Relaxed structures: amorphous Al51Lu41Zr8 oxynitride with 50% N

A learned potential made each cell by melting and quenching, and DFT then relaxed it at 0 K.

A cell of the glass, with its volume free (Al23Lu18N27O27Zr3), relaxed in r2SCAN+rVV10:
98
Lattice="10.9064 0 0 0 10.9064 0 0 0 10.9064" pbc="T T T"
Al 8.772 5.932 0.004
Lu 6.89 10.573 0.127
O 1.257 6.915 0.154
N 9.933 1.889 0.403
N 9.002 9.789 0.459
O 6.967 1.73 0.674
N 7.407 7.201 0.738
Lu 3.322 6.823 0.979
Lu 2.585 10.595 1.119
O 4.894 10.766 1.078
Lu 4.877 2.084 1.221
Lu 0.915 2.874 1.249
O 4.765 4.847 1.314
Al 9.931 0.169 1.387
N 9.826 5.972 1.463
Al 8.405 2.319 1.585
O 2.744 1.772 1.831
Al 0.503 6.775 1.762
Lu 6.549 5.732 2.235
O 0.64 10.877 2.247
O 2.841 8.737 2.271
Lu 8.765 8.051 2.353
N 7.777 3.804 2.459
O 10.902 8.272 2.602
N 8.956 0.954 2.704
Al 9.33 4.812 2.802
N 1.924 6.061 2.802
O 4.656 7.035 2.803
N 10.807 3.679 3.014
Lu 5.061 9.297 2.984
O 4.938 2.694 3.268
N 7.195 9.184 3.544
Zr 4.075 4.832 3.625
Al 0.657 9.563 3.598
Al 2.783 7.505 3.698
O 4.05 0.176 3.759
Al 3.204 1.823 3.759
Al 6.611 3.146 3.854
Al 1.218 4.655 3.893
Lu 10.763 1.643 3.95
N 8.736 6.254 3.993
N 2.636 3.562 4.123
Zr 8.032 0.056 4.324
N 6.039 4.851 4.343
O 10.168 10.304 4.515
N 1.875 0.92 4.882
N 7.324 1.861 4.912
N 1.803 8.714 4.861
O 3.485 6.393 5.043
Al 7.4 5.686 5.229
N 4.886 8.92 5.246
O 0.619 5.387 5.446
Al 6.771 8.666 5.402
Al 9.869 6.114 5.467
Zr 3.188 10.187 5.473
O 10.524 2.438 5.892
Al 4.784 7.193 6.086
N 6.643 6.99 6.28
N 7.876 9.913 6.289
Al 1.111 1.521 6.449
N 8.847 4.906 6.429
Lu 10.179 9.569 6.52
Lu 8.305 2.756 6.588
Lu 1.907 7.075 6.599
O 10.301 7.417 6.607
Lu 0.114 4.075 7.324
O 1.865 2.808 7.413
N 0.371 0.26 7.505
N 3.775 7.343 7.578
O 3.214 10.423 7.596
O 6.762 3.667 7.705
Lu 7.517 5.647 8.147
Al 7.614 10.002 8.076
O 1.014 8.6 8.229
O 0.853 5.942 8.313
Al 10.628 7.359 8.409
O 9.68 2.584 8.472
Al 1.638 10.278 8.462
Lu 4.439 8.934 8.636
O 9.294 9.538 8.606
O 7.542 0.641 9.024
Lu 10.064 0.583 9.325
Lu 2.566 2.366 9.336
N 6.749 8.905 9.335
N 9.204 6.93 9.407
Lu 6.864 2.711 9.531
O 5.855 5.829 9.684
Al 1.433 5.525 9.954
Al 8.623 8.542 10.025
N 1.765 0.328 10.059
N 4.654 2.871 10.06
Al 9.862 3.356 10.092
N 0.811 3.798 10.149
N 8.315 4.31 10.183
O 3.135 5.388 10.169
Al 4.679 4.673 10.356
Al 6.107 7.444 10.388
O 4.492 8.132 10.675

A cell of the glass, with its volume free (Al23Lu19N28O29Zr4), relaxed in r2SCAN+rVV10:
103
Lattice="11.0172 0 0 0 11.0172 0 0 0 11.0172" pbc="T T T"
Lu 6.138 7.847 0.024
O 10.215 4.019 0.096
Al 3.892 9.863 0.109
Al 9.644 5.823 0.177
O 10.865 7.326 0.171
Lu 3.139 6.346 0.428
Al 9.404 8.631 0.415
N 2.823 0.355 0.467
Lu 5.771 4.238 0.451
Al 3.555 1.994 0.738
O 5.311 2.112 0.67
Lu 8.683 2.607 0.685
N 8.223 7.112 0.737
Zr 0.661 0.414 0.955
O 1.531 4.674 1.081
N 3.92 8.334 1.078
N 10.529 9.703 1.462
Lu 6.48 0.443 1.614
N 10.687 2.063 1.884
O 4.403 5.214 1.879
Al 0.06 3.948 1.951
N 7.201 4.487 2.073
N 10.009 5.494 2.119
Al 8.258 5.989 2.258
O 3.027 2.401 2.367
Zr 0.249 7.086 2.369
N 7.98 1.697 2.662
Al 3.089 8.514 2.712
O 6.897 9.569 2.741
N 2.191 6.849 2.945
Lu 2.722 4.461 3.008
O 4.857 0.235 3.121
O 1.807 9.882 3.128
Al 0.028 9.722 3.238
Al 7.102 3.134 3.345
Al 9.673 1.599 3.402
Al 4.055 1.712 3.62
O 5.368 2.887 3.632
Lu 5.7 5.541 3.608
O 0.754 4.069 3.656
O 7.657 6.803 3.704
N 10.423 8.148 3.932
Al 5.548 9.804 3.863
O 10.195 10.987 4.131
N 4.155 8.716 4.24
Lu 8.315 8.82 4.238
O 3.934 4.886 4.772
N 7.212 4.063 5.001
N 9.788 2.352 5.148
Lu 3.138 6.91 5.18
Lu 2.699 10.329 5.158
N 3.443 1.648 5.343
O 6.591 9.962 5.39
O 5.844 6.691 5.528
Lu 0.244 4.044 5.649
Al 10.296 0.695 5.84
O 9.804 5.52 5.846
Zr 7.81 5.909 5.805
Lu 5.074 3.223 5.857
O 1.734 8.573 5.92
Al 8.259 2.863 6.013
Lu 10.843 7.503 6.062
O 1.379 5.914 6.224
O 8.484 7.93 6.274
O 0.986 0.655 6.388
O 6.852 1.779 6.366
Al 7.278 0.059 6.672
Lu 5.585 8.416 6.715
Al 2.316 1.788 6.817
O 3.941 9.766 6.853
N 9.079 10.927 6.935
N 3.768 6.7 7.399
O 8.619 3.196 7.744
N 2.028 3.558 7.656
Al 2.33 5.438 7.663
N 7.389 5.727 7.797
Lu 2.378 8.361 8.033
N 5.133 3.644 8.171
N 0.009 8.324 8.245
Al 4.393 10.758 8.243
N 6.253 10.945 8.248
N 3.264 1.2 8.333
Zr 5.391 5.797 8.434
Lu 8.459 7.636 8.458
Lu 6.829 2.229 8.696
Al 3.542 2.959 8.738
Lu 10.223 10.357 8.704
Al 8.492 4.642 8.765
O 6.263 7.958 8.761
N 9.724 5.861 9.313
N 1.796 6.037 9.378
Al 0.194 6.933 9.418
N 3.298 9.745 9.405
Al 2.284 0.312 9.661
Al 7.128 10.49 9.813
N 8.598 9.388 9.942
N 0.482 0.654 9.971
Lu 1.06 4 10.021
O 7.562 3.831 10.109
N 5.075 6.032 10.403
O 3.078 3.16 10.452
O 7.658 1.04 10.553
O 5.773 10.083 10.973

A cell of the glass, with its volume free (Al22Lu19N27O27Zr3), relaxed in r2SCAN+rVV10:
98
Lattice="10.8995 0 0 0 10.8995 0 0 0 10.8995" pbc="T T T"
Lu 2.284 5.707 0.043
O 0.122 8.736 0.152
Al 0.759 10.33 0.15
Lu 0.178 2.192 0.336
O 7.209 5.913 0.38
Al 3.784 0.17 0.517
O 6.991 3.425 0.525
Lu 9.12 4.73 0.518
Lu 6.52 7.995 0.484
N 5.304 9.984 0.484
Al 3.72 3.345 0.961
O 10.013 6.667 1.033
O 1.972 3.719 1.175
N 8.305 0.997 1.41
Al 0.51 7.736 1.527
N 0.576 0.368 1.69
O 7.999 8.846 1.799
O 10.082 3.377 1.917
N 2.176 7.11 1.89
O 5.361 6.961 2.165
O 3.493 0.345 2.286
Lu 6.362 4.758 2.311
Al 8.992 7.444 2.31
Lu 6.623 10.672 2.315
O 4.475 3.591 2.55
Al 8.806 2.327 2.646
Al 3.767 7.384 2.682
Lu 9.699 10.478 2.681
O 10.457 8.284 2.897
Al 1.838 0.303 3.026
Lu 1.024 3.747 3.157
N 8.067 6.226 3.192
N 7.675 3.521 3.562
O 6.219 1.169 3.879
Lu 4.262 1.801 3.863
N 1.873 1.92 3.938
O 1.448 9.759 4.03
N 9.141 1.174 4.085
Lu 6.522 7.421 4.241
Al 8.683 4.9 4.302
O 7.019 9.555 4.255
Lu 1.215 7.491 4.426
O 4.093 7.561 4.378
O 10.245 4.173 4.602
N 1.704 5.286 4.602
Al 7.494 2.066 4.697
O 5.825 5.534 5.025
Lu 3.754 5 5.219
O 10.268 7.948 5.504
N 3.451 0.02 5.573
Al 1.987 9.858 5.746
N 4.006 3.002 5.849
Zr 2.333 1.888 5.935
Al 0.558 4.501 5.865
O 8.504 5.649 5.966
Al 7.132 9.979 5.995
Lu 9.812 1.393 6.103
N 2.164 8.134 6.354
N 7.82 2.517 6.472
O 6.621 8.269 6.498
Lu 4.366 7.832 6.644
Lu 6.756 4.535 6.689
Al 9.751 6.694 6.657
Al 10.119 9.287 6.683
O 6.036 0.322 6.819
N 0.621 2.814 6.782
N 8.708 10.449 6.806
N 0.63 10.609 6.84
Al 4.331 10.881 7.147
O 3.505 5.882 7.168
N 0.303 5.727 7.293
Al 1.925 6.708 7.501
Al 6.825 1.678 7.781
O 3.304 1.16 8.011
N 9.362 7.945 7.987
Al 7.422 7.657 8.103
N 4.456 9.433 8.343
O 5.857 3.175 8.414
N 6.73 5.967 8.374
Zr 1.283 0.683 8.608
Lu 10.728 3.826 8.606
Lu 3.682 3.019 8.902
Lu 8.762 10.263 9.057
N 2.05 7.338 9.292
Al 2.996 8.927 9.344
N 7.075 0.801 9.399
O 1.474 2.656 9.462
N 7.156 8.8 9.491
Lu 10.714 7.203 9.572
Al 5.893 10.133 9.585
N 10.635 0.355 9.814
Zr 6.183 4.73 9.881
N 9.261 3.026 10.012
O 0.226 5.19 10.24
N 2.408 10.39 10.26
N 4.179 4.64 10.523
Al 7.849 1.935 10.73
O 3.959 1.891 10.884

A cell of the glass, with its volume free (Al23Lu18N27O27Zr3), relaxed in r2SCAN+rVV10:
98
Lattice="10.8832 0 0 0 10.8832 0 0 0 10.8832" pbc="T T T"
Al 3.54 4.726 0.301
N 4.252 3.017 0.375
O 10.121 4.741 0.449
N 6.744 5.075 0.562
N 3.516 9.589 0.648
O 9.074 7.333 0.672
N 0.642 10.219 0.819
Al 5.809 6.637 0.946
Al 4.865 10.797 0.895
N 8.634 1.551 0.958
O 3.993 6.409 1.037
Al 2.048 6.721 1.026
N 1.923 4.809 1.254
Zr 9.661 9.143 1.254
Lu 2.358 2.47 1.795
Lu 5.781 3.203 1.889
Al 0.244 4.573 1.945
Al 2.136 10.015 1.874
O 7.678 9.752 1.957
N 5.759 0.963 2.18
Lu 8.34 5.976 2.168
Al 7.597 0.599 2.292
Al 9.408 2.269 2.521
O 1.907 7.883 2.452
N 6.334 7.184 2.602
O 8.154 3.69 2.654
N 0.237 2.878 2.766
N 10.453 5.858 3.01
N 2.558 0.527 3.052
Lu 4.113 7.641 3.114
O 4.121 2.778 3.238
Al 6.775 8.844 3.206
N 10.082 8.89 3.28
Al 4.36 0.892 3.52
Al 0.366 7.495 3.479
O 5.073 9.577 3.455
N 8.774 1.001 3.764
O 3.68 5.751 4.053
Al 9.125 10.016 4.446
Lu 0.807 1.69 4.606
Al 0.036 5.122 4.639
Lu 7.926 3.279 4.87
N 7.407 9.205 4.903
Lu 4.052 3.892 5.023
N 0.963 6.718 5.097
O 4.802 0.96 5.303
O 1.226 3.9 5.314
Al 2.741 6.513 5.366
N 6.084 4.329 5.549
O 9.486 4.589 5.505
N 3.796 8.014 5.605
Lu 5.328 9.697 5.587
N 9.89 9.774 6.11
O 2.308 1.377 6.275
O 10.58 1.679 6.545
Lu 5.468 6.375 6.499
N 3.263 5.275 6.705
Lu 10.8 7.791 6.71
O 8.148 2.619 6.842
Al 3.928 1.13 6.889
Al 1.55 4.653 6.962
Zr 8.032 9.077 7.038
Al 3.083 8.763 7.144
Al 9.958 0.194 7.376
O 6.031 8.476 7.394
O 3.969 10.301 7.455
Al 1.16 1.562 7.605
Lu 9.735 3.756 7.562
Lu 6.453 3.417 7.654
O 1.441 8.776 7.667
O 8.254 0.03 7.979
N 4.394 2.53 8.043
O 1.248 3.246 7.992
N 9.004 7.657 7.958
N 0.515 5.768 8.065
Al 3.965 4.476 8.267
N 5.613 5.311 8.344
N 0.474 0.269 8.703
O 3.423 7.836 8.681
O 8.334 5.009 9.032
Al 2.052 6.593 8.984
Lu 5.1 8.96 9.361
O 9.865 2.66 9.472
N 2.875 5.049 9.552
Al 6.77 5.779 9.638
Lu 9.879 6.635 9.641
O 6.726 2.588 9.697
Al 4.973 2.047 9.819
Lu 7.604 0.597 9.916
Lu 1.73 9.416 9.867
Lu 0.928 3.996 10.033
N 5.468 0.207 10.079
O 6.239 7.418 10.279
N 1.151 7.353 10.433
O 9.193 10.172 10.432
Zr 10.629 0.887 10.565
Lu 8.381 3.578 10.8
O 1.369 2.103 10.857

A cell of the glass, with its volume free (Al24Lu19N29O29Zr4), relaxed in r2SCAN+rVV10:
105
Lattice="11.0456 0 0 0 11.0456 0 0 0 11.0456" pbc="T T T"
Lu 2.594 7.93 0.143
Al 5.947 10.791 0.227
O 6.669 3.187 0.282
O 8.691 8.237 0.639
Lu 4.842 4.25 0.748
Al 1.244 5.498 0.777
N 0.548 7.204 0.82
O 3.02 5.794 0.985
O 5.034 7.966 1.03
O 2.39 9.847 0.979
Al 3.195 0.366 1.244
N 1.723 1.528 1.401
Lu 7.523 6.364 1.463
N 9.567 0.507 1.625
Zr 7.299 1.847 1.596
Lu 10.781 2.682 1.717
Lu 0.614 10.426 1.986
N 6.327 10.615 2.075
N 0.551 4.605 2.212
Lu 8.525 9.67 2.421
O 5.596 5.299 2.53
Al 5.625 8.879 2.483
N 8.66 2.73 2.784
Lu 3.862 6.59 2.843
O 7.138 8.008 2.95
O 10.473 8.913 2.854
O 3.753 0.331 2.979
O 5.772 2.259 2.969
O 8.836 5.703 3.007
Lu 10.812 6.764 3.016
O 3.235 3.665 3.302
Al 5.441 0.55 3.456
Al 9.471 1.168 3.548
Al 1.676 4.52 3.625
Lu 2.183 1.658 3.783
N 4.406 8.508 3.784
N 0.05 1.919 3.917
Al 8.603 4.15 3.881
O 1.857 6.345 3.856
O 1.447 10.421 4.036
Zr 5.147 4.069 4.224
N 8.863 10.782 4.504
O 7.053 4.714 4.639
Lu 7.879 6.883 4.706
N 4.268 5.783 4.99
Lu 3.3 9.98 5.033
N 10.002 7.307 5.071
Lu 10.649 9.462 5.075
N 5.562 0.178 5.237
N 1.373 4.105 5.441
Al 4.745 7.558 5.36
Al 10.887 2.897 5.486
N 9.377 3.904 5.501
O 3.095 1.399 5.915
Zr 2.407 6.117 5.901
O 6.312 7.765 5.967
O 5.397 3.086 6.07
Lu 7.586 0.207 6.231
Al 4.852 1.413 6.362
N 3.266 8.035 6.37
Lu 10.099 5.687 6.572
Lu 7.42 4.02 6.731
O 8.046 6.21 6.847
N 0.386 9.611 7.084
N 0.077 2.157 7.229
Lu 2.194 2.934 7.173
O 0.83 6.46 7.44
Al 7.218 7.702 7.479
N 7.364 9.606 7.632
O 2.985 5.03 7.748
N 7.932 2.061 7.83
N 5.284 0.933 8.151
Al 0.392 8.182 8.176
Al 3.393 8.165 8.22
Lu 0.428 0.242 8.312
Al 9.65 2.619 8.29
O 9.463 4.412 8.393
Al 5.792 10.127 8.396
O 3.995 9.82 8.509
O 6.393 4.485 8.666
O 2.288 1.245 8.905
Al 4.539 5.05 8.89
Al 1.815 5.97 8.91
Al 3.831 0.459 9.229
N 4.299 6.875 9.234
N 7.207 7.32 9.231
N 1.863 7.876 9.2
O 10.049 7.854 9.227
Zr 6.49 2.217 9.36
Al 7.512 5.599 9.689
Lu 8.371 9.267 9.652
O 10.074 10.694 9.797
N 4.027 3.567 9.882
Al 10.174 4.394 10.062
N 1.008 4.75 10.091
O 6.037 9.456 10.113
N 10.14 2.505 10.274
Al 5.668 7.523 10.289
Lu 2.089 2.713 10.508
N 7.464 0.713 10.646
Al 9.361 0.881 10.805
N 9.012 5.565 10.88
Al 10.01 7.196 10.899
N 4.394 0.661 10.96
O 6.133 5.779 10.959
